Relaxed point defects in Na3NbS4 (P-421c)

Each is one defect in a periodic cell, named by the atoms that it adds and removes. Nearby atoms may have rearranged, and its site needn't be the most stable one. Unless it was free, the lattice is the bulk crystal's, which may come from another functional.

One S vacancy (Na18Nb6S23, charge +2), loosely relaxed in r2SCAN+rVV10:
47
Lattice="-7.0222 7.0222 0 -7.0222 0 -7.2962 -7.0222 -7.0222 7.2962" pbc="T T T"
Nb -10.488 3.437 -7.269
S -8.366 0.971 -5.089
S -12.441 5.757 -4.863
Na -14.077 3.452 -4.361
Na -10.771 3.679 -3.72
Nb -6.968 -0.088 -3.639
Na -10.508 0.194 -3.297
Na -3.478 0.029 -3.084
S -5.851 1.536 -2.445
S -13.019 1.605 -2.429
S -8.23 -1.498 -2.31
S -8.057 5.672 -2.334
S -9.353 2.248 -1.683
S -11.69 -1.881 -1.254
S -11.651 5.172 -1.25
Na -14.11 -3.618 -0.802
Na -13.951 3.634 -0.665
Na -6.954 3.48 -0.634
Nb -10.482 3.53 -0.153
Na -13.627 0.03 -0.111
Na -20.829 -0.125 0.012
Na -9.927 0.11 0.034
Na -6.508 0.055 -0.016
Na -3.289 -0.068 0.534
Na -17.445 -0.2 0.686
Nb -11.272 -2.765 0.779
S -12.075 -4.854 0.957
S -11.915 2.212 1.072
S -8.944 4.545 1.204
S -9.081 -2.601 1.266
S -15.978 -2.512 1.345
S -4.97 2.241 1.276
S -8.496 1.029 2.231
S -15.402 1.06 2.18
S -12.366 -1.408 2.411
S -5.434 -1.223 2.408
Na -6.938 -3.573 2.884
Na -14.207 -3.692 3.133
Na -3.611 -3.304 3.379
Nb -13.948 -0.009 3.555
Nb -7.004 -0.027 3.605
Na -10.407 -3.484 3.925
Na -10.444 -0.072 4.035
S -12.716 1.536 4.701
S -8.181 -1.442 4.97
S -9.371 -5.061 5.956
S -11.604 -1.988 6.087

One S vacancy (Na18Nb6S23, charge +1, atomic moments summing to 0.7 μB), loosely relaxed in r2SCAN+rVV10:
47
Lattice="-7.0222 7.0222 0 -7.0222 0 -7.2962 -7.0222 -7.0222 7.2962" pbc="T T T"
S -8.394 0.979 -5.06
S -12.441 5.754 -4.877
Na -14.064 3.448 -4.353
Na -10.725 3.683 -3.719
Nb -6.96 -0.082 -3.646
Na -10.528 0.16 -3.235
Na -3.41 0.017 -3.102
S -5.838 1.526 -2.437
S -13.043 1.608 -2.405
S -8.039 5.596 -2.376
S -8.2 -1.496 -2.312
S -9.365 2.216 -1.641
S -11.697 -1.842 -1.26
S -11.657 5.169 -1.247
Na -14.052 -3.605 -0.829
Na -6.957 3.507 -0.654
Na -13.986 3.617 -0.619
Na -20.837 -0.07 -0.065
Nb -10.49 3.53 -0.136
Na -13.646 -0.041 -0.041
Na -6.537 0.051 -0.005
Nb -3.456 3.435 0.01
Na -9.99 0.097 0.082
Na -3.288 -0.071 0.536
Na -17.439 -0.149 0.672
Nb -11.253 -2.768 0.793
S -12.119 -4.85 0.996
S -11.932 2.229 1.076
S -9.033 -2.527 1.242
S -8.966 4.536 1.245
S -15.986 -2.508 1.327
S -4.969 2.245 1.265
S -8.484 1.045 2.239
S -15.423 1.067 2.162
S -12.383 -1.381 2.338
S -5.435 -1.217 2.423
Na -6.985 -3.592 2.889
Na -14.156 -3.657 3.105
Na -3.687 -3.325 3.464
Nb -13.909 -0.008 3.541
Nb -7.011 -0.029 3.622
Na -10.4 -3.542 3.867
Na -10.46 -0.099 3.988
S -12.644 1.576 4.667
S -8.206 -1.442 4.968
S -9.34 -5.068 5.958
S -11.586 -2 6.058

One Nb vacancy (Na18Nb5S24, charge -5), relaxed in r2SCAN+rVV10:
47
Lattice="-7.0222 7.0222 0 -7.0222 0 -7.2962 -7.0222 -7.0222 7.2962" pbc="T T T"
Nb -10.535 3.444 -6.893
S -9.403 1.829 -5.038
S -11.765 5.192 -5
Na -7.063 -0.082 -4.486
Na -13.87 3.594 -4.407
Na -17.154 3.579 -3.506
Na -10.535 3.536 -3.337
Na -10.354 0.016 -3.163
Na -3.688 0.031 -3.177
S -5.835 1.755 -2.959
S -8.234 -1.683 -2.491
S -8.212 5.51 -2.478
S -12.894 1.474 -2.32
S -11.738 -2.017 -1.266
S -16.451 1.886 -1.22
S -9.353 2.058 -1.172
S -11.663 5.068 -1.203
Na -6.715 3.602 -1.103
Na -6.858 0.239 -1.012
Na -14.166 -3.812 -0.674
Na -14.142 3.615 -0.732
Na -14.012 -0.201 -0.086
Nb -10.606 -3.572 -0.009
Nb -10.488 3.598 0.099
Na -17.568 -0.128 0.626
Na -10.4 -0.034 0.578
Na -3.563 0.111 0.552
S -5.512 2.165 0.848
S -15.617 -2.181 0.914
S -12.144 -4.768 1.131
S -12.014 2.424 1.336
S -9.181 -2.494 1.448
S -9.027 4.806 1.356
S -5.535 -1.135 2.304
S -15.503 1.163 2.275
S -12.433 -1.102 2.356
S -8.689 1.202 2.485
Na -14.281 -3.566 2.821
Na -7.005 -3.502 3.031
Nb -14.05 -0.013 3.578
Nb -7.016 0.045 3.571
Na -10.796 -3.594 3.83
Na -10.547 -0.071 4.303
S -8.076 -1.531 4.817
S -12.902 1.536 4.812
S -9.59 -4.98 6.033
S -11.379 -2.007 6.075

One Nb vacancy (Na18Nb5S24, charge -4, atomic moments summing to 0.6 μB), loosely relaxed in r2SCAN+rVV10:
47
Lattice="-7.0222 7.0222 0 -7.0222 0 -7.2962 -7.0222 -7.0222 7.2962" pbc="T T T"
Nb -10.65 3.633 -7.002
S -9.193 1.716 -4.972
S -11.778 5.211 -5.03
Na -7.047 -0.144 -4.516
Na -13.831 3.546 -4.334
Na -17.14 3.624 -3.551
Na -10.436 3.546 -3.39
Na -3.673 0.011 -3.177
Na -10.317 0.012 -3.112
S -5.904 1.764 -2.766
S -8.166 -1.687 -2.506
S -8.26 5.487 -2.491
S -12.882 1.468 -2.319
S -11.738 -2.015 -1.26
S -16.484 1.904 -1.243
S -9.36 2.023 -1.19
S -11.64 5.063 -1.213
Na -6.947 3.652 -0.854
Na -6.897 0.13 -0.821
Na -14.224 -3.867 -0.68
Na -14.117 3.584 -0.723
Na -14.036 -0.186 -0.095
Nb -10.622 -3.569 -0.004
Nb -10.456 3.587 0.079
Na -3.438 0.097 0.547
Na -17.623 -0.05 0.579
Na -10.422 -0.03 0.58
S -15.702 -2.197 0.866
S -5.415 2.12 0.88
S -12.164 -4.761 1.183
S -8.916 4.764 1.277
S -9.166 -2.483 1.401
S -11.944 2.422 1.367
S -5.461 -1.158 2.32
S -15.507 1.139 2.268
S -12.46 -1.124 2.373
S -8.601 1.182 2.412
Na -14.225 -3.491 2.827
Na -6.988 -3.507 2.998
Nb -14.069 -0.022 3.604
Nb -6.969 0.028 3.553
Na -10.845 -3.53 3.735
Na -10.529 -0.011 4.24
S -8.085 -1.533 4.775
S -12.935 1.526 4.838
S -9.719 -4.926 5.985
S -11.58 -1.945 6.011

One interstitial S atom (Na18Nb6S25, charge -2), relaxed in r2SCAN+rVV10:
49
Lattice="-7.0222 7.0222 0 -7.0222 0 -7.2962 -7.0222 -7.0222 7.2962" pbc="T T T"
Nb -10.604 3.513 -7.143
S -8.697 1.106 -4.852
S -12.562 5.906 -4.893
Na -14.092 3.559 -4.29
Nb -7.127 -0.043 -3.65
Na -10.406 3.542 -3.586
Na -10.858 -3.377 -3.397
Na -3.556 0.181 -3.097
Na -10.593 -0.031 -2.932
S -8.249 -1.644 -2.479
S -8.126 5.498 -2.537
S -12.952 1.548 -2.431
S -6.048 1.425 -2.243
S -9.447 2.01 -1.308
S -11.691 5.061 -1.307
S -16.572 2.058 -1.209
S -11.636 -1.917 -1.067
Na -14.119 -3.447 -0.977
Na -14.111 3.417 -0.665
Na -7.055 3.522 -0.678
Na -13.604 -0.253 -0.362
Na -7.052 -0.217 -0.071
Nb -10.507 3.571 -0.019
Nb -10.609 -3.641 0.35
Na -10.439 -0.02 0.649
Na -3.55 0.024 0.622
S -12.663 -4.816 0.68
Na -17.579 0.076 0.734
S -8.756 -2.153 0.974
S -8.92 4.737 1.153
S -11.942 2.43 1.322
S -16.066 -2.486 1.414
S -5.093 2.349 1.4
S -14.891 0.599 1.729
S -8.499 1.214 2.289
S -10.08 -4.757 2.428
S -5.439 -1.156 2.399
S -11.988 -1.445 2.595
Na -7.425 -3.76 2.733
Na -13.83 -3.695 2.87
Nb -13.748 -0.218 3.446
Nb -7.031 0.02 3.551
Na -10.422 -2.975 4.19
Na -10.485 0.221 4.328
S -12.968 1.6 4.604
S -8.23 -1.406 4.902
S -9.503 -4.991 6.082
S -11.734 -1.862 6.286
Na -14.083 0.026 7.122

One interstitial S atom (Na18Nb6S25, charge -1, atomic moments summing to 0.7 μB), loosely relaxed in r2SCAN+rVV10:
49
Lattice="-7.0222 7.0222 0 -7.0222 0 -7.2962 -7.0222 -7.0222 7.2962" pbc="T T T"
Nb -10.573 3.516 -7.214
S -8.597 1.063 -4.924
S -12.511 5.855 -4.874
Na -14.048 3.51 -4.264
Na -10.706 -3.334 -3.552
Nb -7.078 -0.07 -3.64
Na -10.474 3.627 -3.619
Na -3.522 0.125 -3.115
Na -10.543 0.007 -3.006
S -8.157 5.524 -2.473
S -8.222 -1.639 -2.423
S -12.931 1.539 -2.382
S -6.037 1.419 -2.249
S -9.44 2.022 -1.354
S -16.551 2.092 -1.326
S -11.697 5.057 -1.246
S -11.7 -1.912 -1.128
Na -14.194 -3.426 -0.876
Na -14.085 3.383 -0.598
Na -7.049 3.484 -0.628
Na -13.676 -0.215 -0.113
Na -7.018 -0.265 -0.047
Nb -10.51 3.528 -0.01
Nb -10.6 -3.568 0.156
Na -17.483 -0.011 0.612
Na -10.41 -0.042 0.602
Na -3.503 -0.007 0.588
S -12.632 -4.802 0.744
S -8.835 -2.344 1.148
S -8.952 4.648 1.239
S -16 -2.45 1.315
S -11.937 2.337 1.31
S -5.002 2.327 1.38
S -15.087 0.886 1.943
S -8.424 1.133 2.237
S -10.691 -4.83 2.265
S -5.432 -1.21 2.444
S -12.163 -1.325 2.506
Na -7.11 -3.603 2.886
Na -13.899 -3.644 2.951
Nb -13.848 -0.112 3.523
Nb -6.993 0.007 3.607
Na -10.395 -2.919 4.014
Na -10.503 0.238 4.204
S -12.939 1.597 4.741
S -8.238 -1.384 4.941
S -9.506 -4.955 5.957
S -11.741 -1.893 6.213
Na -13.993 -0.059 7.194

One interstitial Nb atom (Na18Nb7S24, charge +5), loosely relaxed in r2SCAN+rVV10:
49
Lattice="-7.0222 7.0222 0 -7.0222 0 -7.2962 -7.0222 -7.0222 7.2962" pbc="T T T"
Nb -10.495 3.424 -7.192
S -11.887 2.222 -5.824
S -8.414 1.135 -5.106
S -12.553 5.85 -4.832
Na -13.976 3.301 -4.384
Nb -7.024 0.071 -3.694
Na -10.439 3.654 -3.682
Na -10.807 0.336 -3.409
Na -3.552 0.054 -3.022
S -8.198 -1.695 -2.527
S -13.213 1.389 -2.272
S -5.938 1.528 -2.346
S -8.152 5.48 -2.348
S -11.882 -1.739 -1.451
S -11.491 4.992 -1.418
S -9.469 1.755 -1.304
S -16.571 2.307 -1.144
Nb -9.811 -2.35 -1.048
Na -13.701 3.573 -0.715
Na -7.045 3.425 -0.609
Na -14.094 -3.744 -0.518
Na -14.195 -0.358 -0.113
Nb -10.472 3.438 -0.079
Na -7.098 6.678 0.043
Na -6.961 0.287 0.165
Na -3.49 -0.109 0.495
Na -17.703 -0.341 0.69
Na -10.906 0.215 0.751
Nb -9.689 -4.384 1.182
S -9.099 -2.089 1.186
S -12.126 2.537 1.25
S -8.922 4.542 1.213
S -15.946 -2.39 1.298
S -11.816 -4.7 1.613
S -5.655 -1.134 2.28
S -15.413 1.095 2.274
S -8.767 1.013 2.43
S -12.457 -1.316 2.522
Na -14.168 -3.525 3.122
Na -6.788 -3.528 3.304
Na -10.484 3.369 3.257
Nb -7.194 -0.14 3.659
Nb -13.913 -0.112 3.762
Na -10.909 -3.45 4.122
Na -10.55 -0.172 4.371
S -8.292 -1.754 4.878
S -12.816 1.361 5.094
S -9.459 -5.063 5.975
S -11.789 -2.067 6.249

One interstitial Nb atom (Na18Nb7S24, charge +4, atomic moments summing to 0.8 μB), loosely relaxed in r2SCAN+rVV10:
49
Lattice="-7.0222 7.0222 0 -7.0222 0 -7.2962 -7.0222 -7.0222 7.2962" pbc="T T T"
Nb -10.498 3.42 -7.203
S -11.906 2.256 -5.823
S -8.432 1.118 -5.059
S -12.554 5.842 -4.848
Na -13.995 3.333 -4.348
Nb -7.019 0.043 -3.676
Na -10.47 3.653 -3.658
Na -10.799 0.329 -3.36
Na -3.552 0.042 -3.029
S -8.151 -1.711 -2.457
S -8.15 5.477 -2.372
S -13.167 1.407 -2.258
S -5.928 1.504 -2.333
S -11.858 -1.748 -1.409
S -11.519 5.01 -1.4
S -9.425 1.834 -1.319
S -16.61 2.208 -1.218
Nb -9.806 -2.451 -1.031
Na -13.693 3.546 -0.66
Na -7.049 3.438 -0.603
Na -14.079 -3.717 -0.523
Na -14.153 -0.323 -0.105
Nb -10.461 3.473 -0.077
Na -7.109 6.709 0.032
Na -7.037 0.289 0.18
Na -3.516 -0.1 0.509
Na -17.721 -0.367 0.661
Na -10.801 0.206 0.734
Nb -9.761 -4.464 1.103
S -9.151 -2.185 1.239
S -8.917 4.603 1.199
S -15.947 -2.405 1.293
S -12.078 2.501 1.26
S -11.881 -4.762 1.618
S -5.674 -1.098 2.278
S -15.439 1.083 2.271
S -12.448 -1.309 2.496
S -8.748 1.107 2.463
Na -14.15 -3.544 3.138
Na -6.822 -3.499 3.248
Na -10.45 3.384 3.253
Nb -13.922 -0.112 3.725
Nb -7.194 -0.086 3.665
Na -10.828 -3.438 4.072
Na -10.553 -0.135 4.331
S -8.288 -1.704 4.893
S -12.849 1.372 5.061
S -9.452 -5.08 5.988
S -11.779 -2.081 6.21

S in place of one Na atom (Na17Nb6S25, charge +3), loosely relaxed in r2SCAN+rVV10:
48
Lattice="-7.0222 7.0222 0 -7.0222 0 -7.2962 -7.0222 -7.0222 7.2962" pbc="T T T"
Nb -10.281 3.291 -7.126
S -11.796 2.355 -5.748
S -8.325 1.509 -4.925
S -12.49 5.938 -4.933
Na -14.049 3.594 -4.262
Na -10.536 -3.397 -3.679
Nb -6.91 0.076 -3.597
Na -10.537 3.52 -3.383
Na -10.627 0.197 -3.085
Na -3.487 -0.117 -3.013
S -8.169 5.304 -2.518
S -8.184 -1.371 -2.389
S -5.752 1.528 -2.314
S -13.019 1.619 -2.339
S -11.683 -1.766 -1.328
S -11.719 4.998 -1.253
Na -14.011 -3.538 -1.197
S -9.389 2.036 -1.234
S -16.827 2.13 -1.102
Na -14.126 3.536 -0.599
Na -6.978 3.498 -0.62
Na -13.896 0.022 -0.098
Na -7.256 6.917 -0.053
Na -7.121 0.023 0.032
Nb -10.778 -3.256 0.104
Nb -10.528 3.544 0.064
Na -3.672 -0.097 0.568
Na -10.496 0.131 0.572
Na -17.571 0.022 0.663
S -12.64 -4.594 1.068
S -15.392 -2.479 1.136
S -9.003 4.798 1.281
S -9.204 -2.312 1.427
S -12.02 2.358 1.37
S -14.031 -3.584 2.315
S -12.606 -1.468 2.298
S -5.578 -1.082 2.348
S -15.609 1.082 2.324
S -8.572 1.25 2.353
Na -7.057 -3.495 2.838
Nb -14.113 -0.144 3.566
Nb -7.077 0.084 3.634
Na -10.506 -3.559 3.896
Na -10.517 -0.011 4.149
S -8.228 -1.441 4.915
S -12.93 1.232 4.93
S -9.346 -5.258 6.075
S -11.34 -2.13 6.277

S in place of one Na atom (Na17Nb6S25, charge -1), loosely relaxed in r2SCAN+rVV10:
48
Lattice="-7.0222 7.0222 0 -7.0222 0 -7.2962 -7.0222 -7.0222 7.2962" pbc="T T T"
S -7.781 0.777 -5.908
S -12.341 5.751 -4.83
S -8.921 1.463 -4.286
Na -14.018 3.452 -4.285
Nb -6.981 -0.05 -3.742
Na -10.563 3.73 -3.666
Na -3.507 0.035 -3.129
Na -10.648 -0.153 -2.923
S -8.208 5.464 -2.503
S -8.119 -1.568 -2.437
S -12.947 1.475 -2.382
S -5.93 1.483 -2.429
S -16.443 1.947 -1.332
S -9.43 2.01 -1.266
S -11.724 -2.062 -1.234
S -11.658 5.085 -1.214
Na -14.025 3.47 -0.66
Na -14.032 -3.933 -0.48
Na -7.056 3.8 -0.537
Na -14.115 -0.196 -0.05
Na -6.904 0.027 -0.054
Nb -10.447 -3.515 0.005
Nb -10.576 3.497 0.042
Na -17.757 -0.036 0.516
Na -10.536 -0.014 0.586
Na -3.336 -0.018 0.567
S -15.994 -2.455 1.123
S -5.054 2.345 1.139
S -8.871 -2.329 1.176
S -12.13 2.308 1.228
S -9.11 4.539 1.443
S -11.817 -4.593 1.452
S -15.516 1.067 2.23
S -12.503 -1.153 2.314
S -5.464 -1.15 2.346
S -8.531 1.092 2.298
Na -7.016 -3.554 2.987
Na -14.01 -3.48 3.054
Na -10.405 -3.371 3.601
Nb -14.032 -0.013 3.595
Nb -7.03 -0.047 3.599
Na -10.654 3.423 3.672
Na -10.527 0.001 4.182
S -12.872 1.556 4.808
S -8.152 -1.598 4.852
S -9.481 -5.012 5.809
S -11.66 -1.984 5.862
Nb -10.56 -3.521 7.151

S in place of one Na atom (Na17Nb6S25, charge -3), relaxed in r2SCAN+rVV10:
48
Lattice="-7.0222 7.0222 0 -7.0222 0 -7.2962 -7.0222 -7.0222 7.2962" pbc="T T T"
S -7.017 0.075 -6.585
S -12.223 5.447 -4.561
S -8.968 1.407 -4.457
Na -14.03 3.412 -4.18
Nb -7.042 -0.01 -4.106
Na -10.69 -3.578 -3.528
Na -10.473 3.549 -3.514
Na -3.532 -0.041 -3.101
Na -10.507 -0.083 -2.939
S -5.849 1.503 -2.822
S -8.027 -1.453 -2.488
S -8.184 5.508 -2.517
S -12.922 1.46 -2.343
S -11.667 -1.974 -1.283
S -16.419 1.98 -1.341
S -9.318 2.108 -1.098
S -11.537 5.172 -1.086
Na -13.977 3.613 -0.724
Na -6.773 0.288 -0.377
Na -14.152 -4.407 -0.273
Na -6.972 4.498 -0.15
Na -14.287 -0.263 -0.067
Nb -10.423 -3.445 -0.047
Nb -10.559 3.532 0.169
Na -18.309 -0.087 0.589
Na -10.513 0.034 0.565
Na -2.795 0.04 0.578
S -5.189 2.332 0.971
S -15.992 -2.475 1.073
S -8.856 -2.291 1.168
S -12.193 2.306 1.206
S -11.839 -4.444 1.384
S -9.194 4.523 1.697
S -15.57 1.095 2.228
S -12.547 -1.125 2.269
S -5.466 -1.124 2.345
S -8.553 1.093 2.362
Na -7.032 -3.516 2.961
Na -14.128 -3.49 3.07
Na -10.467 -3.464 3.582
Nb -14.046 0.033 3.559
Nb -7.012 -0.049 3.609
Na -10.5 0.008 4.21
S -12.853 1.609 4.74
S -8.142 -1.622 4.823
S -9.509 -5.024 5.768
S -11.6 -2.002 5.777
Nb -10.585 -3.543 7.133

S in place of one Na atom (Na17Nb6S25, charge -2, atomic moments summing to 0.6 μB), loosely relaxed in r2SCAN+rVV10:
48
Lattice="-7.0222 7.0222 0 -7.0222 0 -7.2962 -7.0222 -7.0222 7.2962" pbc="T T T"
S -7.067 0.064 -6.368
S -8.848 1.381 -4.652
S -12.251 5.577 -4.723
Na -14.038 3.437 -4.21
Nb -7.004 -0.013 -3.918
Na -10.474 3.552 -3.615
Na -3.505 -0.007 -3.126
Na -10.523 -0.041 -3.023
S -5.875 1.506 -2.63
S -8.19 5.51 -2.48
S -8.046 -1.474 -2.444
S -12.922 1.489 -2.392
S -11.646 -1.971 -1.294
S -16.452 1.959 -1.317
S -9.364 2.041 -1.196
S -11.577 5.099 -1.189
Na -14.009 3.543 -0.68
Na -14.118 -4.318 -0.281
Na -6.825 0.243 -0.18
Na -6.98 4.423 -0.182
Na -14.217 -0.246 -0.051
Nb -10.446 -3.452 -0.029
Nb -10.579 3.482 0.087
Na -18.127 0.038 0.474
Na -10.525 0.015 0.538
Na -3.018 -0.023 0.527
S -16 -2.428 1.104
S -5.119 2.365 1.058
S -8.876 -2.311 1.186
S -12.197 2.288 1.186
S -11.865 -4.447 1.426
S -9.216 4.488 1.612
S -12.542 -1.121 2.295
S -5.465 -1.12 2.306
S -15.566 1.096 2.255
S -8.545 1.088 2.326
Na -7.024 -3.521 2.977
Na -14.063 -3.469 3.118
Na -10.424 -3.442 3.598
Nb -14.045 0.03 3.587
Nb -7.008 -0.042 3.589
Na -3.717 -3.61 3.721
Na -10.498 -0.004 4.177
S -8.117 -1.605 4.835
S -12.853 1.598 4.779
S -9.477 -5.022 5.81
S -11.611 -1.99 5.803
Nb -10.558 -3.518 7.15

S in place of one Nb atom (Na18Nb5S25, charge -1), relaxed in r2SCAN+rVV10:
48
Lattice="-7.0222 7.0222 0 -7.0222 0 -7.2962 -7.0222 -7.0222 7.2962" pbc="T T T"
Nb -10.384 3.267 -7.085
Na -7.42 0.218 -6.969
S -9.184 1.7 -5.282
S -12.524 5.808 -4.731
Na -14.061 3.476 -4.273
S -6.847 -0.095 -3.61
Nb -14.034 0.007 -3.648
Na -10.525 3.466 -3.603
Na -10.357 0.08 -3.299
Na -3.398 -0.084 -3.117
S -7.935 -1.388 -2.401
S -5.806 1.201 -2.4
S -12.86 1.483 -2.344
S -8.107 5.501 -2.345
S -11.52 -2.024 -1.372
S -11.555 4.943 -1.321
S -16.348 1.977 -1.237
S -9.286 1.968 -1.212
Na -6.926 3.649 -0.69
Na -14.028 -3.494 -0.591
Na -13.938 3.55 -0.569
Nb -10.503 -3.533 0.018
Na -14.229 -0.053 0.035
Na -7.147 0.24 0.03
Nb -10.434 3.51 0.048
Na -3.707 -0.012 0.516
Na -17.708 -0.047 0.554
Na -10.573 0.002 0.578
S -5.339 2.365 1.098
S -15.992 -2.126 1.195
S -12.062 -4.648 1.304
S -8.993 -2.364 1.275
S -12 2.401 1.311
S -9.014 4.758 1.359
S -5.584 -1.137 2.279
S -12.477 -1.134 2.372
S -15.489 1.156 2.387
S -8.636 1.138 2.468
Na -14.241 -3.586 2.912
Na -7.018 -3.519 3.077
Na -10.535 3.389 3.647
Na -10.605 -3.528 3.729
Nb -13.986 0.001 3.678
Na -10.522 -0.114 4.345
S -8.083 -1.555 4.926
S -12.84 1.514 4.973
S -9.398 -5.06 5.876
S -11.49 -2.154 6.108

S in place of one Nb atom (Na18Nb5S25, charge -3), loosely relaxed in r2SCAN+rVV10:
48
Lattice="-7.0222 7.0222 0 -7.0222 0 -7.2962 -7.0222 -7.0222 7.2962" pbc="T T T"
Nb -10.769 3.743 -7.134
Na -6.656 -0.057 -6.188
S -11.817 5.301 -5.116
S -8.708 1.468 -4.808
Na -13.881 3.806 -4.058
Na -17.295 3.494 -3.592
Na -10.306 3.601 -3.599
S -7.435 0.412 -3.517
Na -3.713 -0.011 -3.189
Na -10.44 -0.102 -2.909
S -6.002 1.631 -2.62
S -8.27 5.469 -2.506
S -12.904 1.474 -2.284
S -8.71 -2.04 -1.843
S -11.952 -1.973 -1.17
S -16.491 1.774 -1.247
S -9.446 2.08 -1.208
S -11.735 5.077 -1.21
Na -14.179 -3.762 -0.669
Na -7.061 3.565 -0.705
Na -14.074 3.335 -0.475
Na -7.017 -0.062 -0.357
Nb -10.411 -3.408 -0.161
Na -14.077 -0.33 -0.073
Nb -10.506 3.642 0.087
Na -17.468 0.033 0.629
Na -10.464 -0.024 0.565
Na -3.464 0.157 0.583
S -15.794 -2.363 1.008
S -12.001 -4.654 1.143
S -5.272 2.223 1.088
S -8.939 4.819 1.305
S -11.931 2.469 1.431
S -9.129 -2.448 1.5
S -15.434 1.156 2.238
S -5.503 -1.09 2.336
S -12.452 -1.086 2.383
S -8.55 1.224 2.351
Na -13.964 -3.427 2.812
Na -6.982 -3.476 3.103
Na -10.682 -3.505 3.646
Nb -14.06 -0.01 3.625
Nb -7.024 0.056 3.606
Na -10.544 0.015 4.211
S -8.187 -1.518 4.791
S -12.96 1.522 4.906
S -11.768 -1.895 5.93
S -9.745 -4.868 5.987

S in place of one Nb atom (Na18Nb5S25, charge -5), relaxed in r2SCAN+rVV10:
48
Lattice="-7.0222 7.0222 0 -7.0222 0 -7.2962 -7.0222 -7.0222 7.2962" pbc="T T T"
Nb -10.528 3.457 -6.996
Na -6.772 0.356 -5.255
S -9.271 1.842 -5.158
S -11.856 5.252 -5.075
Na -13.954 3.68 -4.252
Na -10.515 3.549 -3.462
Na -9.924 -0.009 -3.153
Na -3.86 -0.013 -3.122
S -5.975 1.861 -2.815
S -7.069 0.052 -2.601
S -12.839 1.493 -2.387
S -8.243 5.575 -2.43
S -8.847 -2.426 -2.203
S -9.36 2.099 -1.177
S -11.661 5.037 -1.232
S -11.891 -1.831 -1.137
S -16.37 1.602 -1.113
Na -6.869 3.728 -0.841
Na -14.094 -3.717 -0.66
Na -14.016 3.401 -0.65
Nb -10.308 -3.369 -0.327
Na -14.132 -0.148 -0.123
Na -7.133 0.188 0.083
Nb -10.487 3.613 0.095
Na -3.545 0.121 0.526
Na -17.621 -0.08 0.594
Na -10.606 0.007 0.6
S -15.713 -2.13 0.874
S -5.457 2.222 0.944
S -11.939 -4.571 1.008
S -9.038 -2.365 1.321
S -12.05 2.408 1.291
S -9.025 4.815 1.378
S -5.559 -1.116 2.237
S -12.512 -1.07 2.407
S -8.659 1.15 2.415
S -15.524 1.218 2.354
Na -14.253 -3.411 2.774
Na -7.007 -3.474 2.995
Na -10.675 -3.647 3.584
Nb -6.996 0.036 3.583
Na -10.479 3.155 3.567
Nb -14.06 0.069 3.656
Na -10.517 -0.127 4.349
S -8.081 -1.578 4.757
S -12.823 1.626 4.817
S -9.579 -4.982 5.945
S -11.456 -2.112 5.939

S in place of one Nb atom (Na18Nb5S25, charge -2, atomic moments summing to 0.6 μB), relaxed in r2SCAN+rVV10:
48
Lattice="-7.0222 7.0222 0 -7.0222 0 -7.2962 -7.0222 -7.0222 7.2962" pbc="T T T"
Nb -10.778 3.743 -7.113
Na -13.688 6.778 -6.677
S -11.844 5.345 -5.179
S -8.65 1.377 -4.814
Na -13.855 3.803 -4.155
Nb -14.068 0.047 -3.656
S -7.303 0.261 -3.707
Na -17.231 3.63 -3.595
Na -10.35 3.65 -3.613
Na -3.699 0.012 -3.222
Na -10.511 -0.025 -2.966
S -6.096 1.471 -2.566
S -8.266 5.458 -2.455
S -12.961 1.475 -2.241
S -8.445 -1.725 -2.146
S -16.526 1.951 -1.266
S -11.868 -2.026 -1.169
S -9.482 2.059 -1.244
S -11.731 5.079 -1.214
Na -14.238 -3.733 -0.66
Na -7.088 3.476 -0.658
Na -14.117 3.465 -0.556
Na -6.997 -0.072 -0.206
Nb -10.588 -3.509 0.026
Na -14.024 -0.321 -0.014
Nb -10.522 3.621 0.07
Na -3.459 0.118 0.548
Na -17.394 0.015 0.616
Na -10.481 0.01 0.58
S -15.803 -2.398 1.082
S -5.241 2.197 1.123
S -8.924 4.793 1.254
S -12.022 -4.724 1.354
S -9.091 -2.416 1.382
S -11.938 2.469 1.447
S -15.472 1.173 2.313
S -12.475 -1.077 2.398
S -5.504 -1.094 2.389
S -8.553 1.217 2.371
Na -13.992 -3.44 2.952
Na -6.965 -3.484 3.106
Na -10.556 -3.417 3.717
Nb -14.079 -0.016 3.671
Na -10.575 0.061 4.23
S -8.218 -1.521 4.838
S -13 1.479 5.017
S -11.798 -1.916 5.925
S -9.75 -4.862 6.011

S in place of one Nb atom (Na18Nb5S25, charge -4, atomic moments summing to 0.6 μB), loosely relaxed in r2SCAN+rVV10:
48
Lattice="-7.0222 7.0222 0 -7.0222 0 -7.2962 -7.0222 -7.0222 7.2962" pbc="T T T"
Nb -10.542 3.446 -7.034
Na -6.798 0.323 -5.319
S -9.213 1.807 -5.189
S -11.903 5.305 -5.05
Na -13.969 3.661 -4.245
Na -10.529 3.51 -3.51
Na -10.124 -0.04 -3.232
Na -3.658 -0.04 -3.198
S -6.033 1.751 -2.7
S -7.007 -0.072 -2.625
S -12.843 1.505 -2.38
S -8.205 5.545 -2.431
S -8.838 -2.324 -2.189
S -11.613 5.032 -1.261
S -16.39 1.71 -1.164
S -9.346 2.05 -1.191
S -11.896 -1.825 -1.126
Na -6.919 3.765 -0.705
Na -14.119 -3.735 -0.649
Na -14.003 3.441 -0.648
Nb -10.353 -3.344 -0.266
Na -14.148 -0.127 -0.091
Na -7.115 0.193 0.094
Nb -10.476 3.582 0.073
Na -3.511 0.097 0.485
Na -17.634 -0.059 0.563
Na -10.609 0.035 0.595
S -15.758 -2.144 0.883
S -5.423 2.227 0.99
S -11.929 -4.565 1.088
S -9.039 -2.336 1.337
S -12.049 2.415 1.283
S -9.028 4.782 1.374
S -5.547 -1.107 2.249
S -15.511 1.199 2.34
S -12.497 -1.073 2.408
S -8.645 1.163 2.417
Na -14.221 -3.402 2.769
Na -7.005 -3.473 3.006
Na -10.637 -3.576 3.568
Nb -6.995 0.045 3.59
Na -10.471 3.193 3.584
Nb -14.043 0.062 3.659
Na -10.515 -0.122 4.329
S -8.079 -1.555 4.784
S -12.829 1.622 4.834
S -9.631 -4.991 5.884
S -11.5 -2.124 5.94
